Relaxed surfaces of Rh3Bi2 (R-3m)

Miller indices refer to the conventional cell with roughly a = 5.7 Å, c = 20.5 Å. A slab's termination, or an adsorbate's site, needn't be the most stable one. Unless it was free, the lattice is the bulk crystal's, which may come from another functional.

A (0001) slab (8 Bi and 12 Rh atoms), relaxed in r2SCAN:
20
Lattice="5.7147 0 0 -2.8573 4.9491 0 0 0 28.0843" pbc="T T F"
Bi 0 0 7.487
Bi 2.857 1.65 9.456
Rh 0 1.712 9.522
Rh -1.375 4.093 9.522
Rh 1.375 4.093 9.522
Bi 0 0 11.711
Rh -1.427 2.476 11.9
Rh 1.427 2.476 11.9
Rh 0 4.947 11.9
Bi 2.857 1.65 14.047
Bi 0 3.299 14.038
Rh 2.857 0.002 16.184
Rh 1.431 2.473 16.184
Rh 4.284 2.473 16.184
Bi 0 0 16.374
Rh 1.483 0.856 18.562
Rh 4.232 0.856 18.562
Rh 2.857 3.237 18.562
Bi 0 3.299 18.628
Bi 0 0 20.597

A (10-11) slab (12 Bi and 18 Rh atoms), relaxed in r2SCAN:
30
Lattice="5.7147 0 0 -2.8573 7.0816 0 0 0 27.797" pbc="T T F"
Bi 0 3.369 7.313
Rh 2.857 3.413 7.514
Bi 2.857 6.221 7.969
Rh 1.425 1.46 8.724
Rh 4.289 1.46 8.724
Rh -1.449 4.321 9.551
Rh 1.449 4.321 9.551
Bi 0 6.568 9.82
Rh 2.857 2.154 10.991
Bi 0 2.3 10.995
Bi 2.857 4.726 12.042
Rh 0 4.93 12.015
Bi 2.857 0.43 13.04
Rh 1.398 2.696 13.439
Rh 4.316 2.696 13.439
Rh -1.398 5.538 14.358
Rh 1.398 5.538 14.358
Bi 0 0.722 14.757
Rh 0 3.304 15.782
Bi 2.857 3.509 15.755
Bi 0 5.935 16.802
Rh 2.857 6.081 16.806
Bi 0 1.666 17.977
Rh -1.449 3.913 18.246
Rh 1.449 3.913 18.246
Rh -1.425 6.775 19.073
Rh 1.425 6.775 19.073
Bi 2.857 2.013 19.828
Rh 2.857 4.821 20.283
Bi 0 4.865 20.484

A (01-12) slab (12 Bi and 18 Rh atoms), relaxed in r2SCAN:
30
Lattice="5.7147 0 0 0 7.6363 0 0 0 26.0555" pbc="T T F"
Bi 2.857 0.263 7.316
Rh 0 0.107 7.465
Bi 0 4.971 7.571
Rh 1.328 2.512 7.942
Rh 4.387 2.512 7.942
Bi 2.857 4.21 9.215
Rh 1.436 6.482 9.459
Rh 4.278 6.482 9.459
Bi 0 1.256 9.97
Rh 2.857 1.301 9.951
Rh 2.857 5.425 11.643
Bi 0 5.582 11.769
Rh 1.477 0.327 12.154
Rh 4.238 0.327 12.154
Bi 2.857 2.75 12.221
Bi 0 1.832 13.834
Rh 1.38 4.254 13.902
Rh 4.334 4.254 13.902
Bi 2.857 6.635 14.286
Rh 0 6.793 14.412
Rh 0 3.28 16.105
Bi 2.857 3.326 16.085
Rh 1.421 5.736 16.596
Rh 4.294 5.736 16.596
Bi 0 0.372 16.841
Rh 1.529 2.069 18.113
Rh 4.185 2.069 18.113
Bi 2.857 7.247 18.485
Rh 2.857 4.474 18.59
Bi 0 4.319 18.74

A (01-18) slab (20 Bi and 30 Rh atoms), relaxed in r2SCAN:
50
Lattice="5.7147 0 0 0 14.8863 0 0 0 26.6774" pbc="T T F"
Bi 2.857 8.916 7.532
Rh 0 8.86 7.726
Bi 2.857 2.433 8.308
Rh 1.418 6.818 8.734
Rh 4.297 6.818 8.734
Bi 0 0.642 9.03
Rh 1.361 10.538 9.366
Rh 4.354 10.538 9.366
Bi 0 4.604 9.636
Rh 2.857 4.675 9.666
Rh 2.857 8.414 10.329
Bi 0 8.469 10.498
Rh 1.394 2.282 10.622
Rh 4.32 2.282 10.622
Bi 0 12.58 10.588
Rh 1.453 6.296 11.515
Rh 4.262 6.296 11.515
Bi 2.857 11.138 11.476
Rh 0 0.124 11.767
Bi 2.857 0.186 11.94
Rh 0 3.966 12.423
Bi 2.857 4.009 12.372
Bi 2.857 8.223 12.958
Rh 1.428 12.852 13.045
Rh 4.287 12.852 13.045
Rh 1.429 1.877 13.633
Rh 4.285 1.877 13.633
Bi 0 6.506 13.72
Bi 0 10.72 14.306
Rh 2.857 10.763 14.255
Bi 0 14.543 14.738
Rh 2.857 14.605 14.91
Bi 0 3.59 15.201
Rh 1.404 8.433 15.163
Rh 4.31 8.433 15.163
Bi 2.857 2.148 16.09
Rh 1.463 12.447 16.056
Rh 4.252 12.447 16.056
Bi 2.857 6.26 16.18
Rh 0 6.314 16.348
Rh 0 10.053 17.011
Bi 2.857 10.125 17.041
Rh 1.497 4.19 17.311
Rh 4.218 4.19 17.311
Bi 2.857 14.086 17.647
Rh 1.44 7.91 17.944
Rh 4.275 7.91 17.944
Bi 0 12.296 18.369
Rh 2.857 5.869 18.951
Bi 0 5.812 19.146
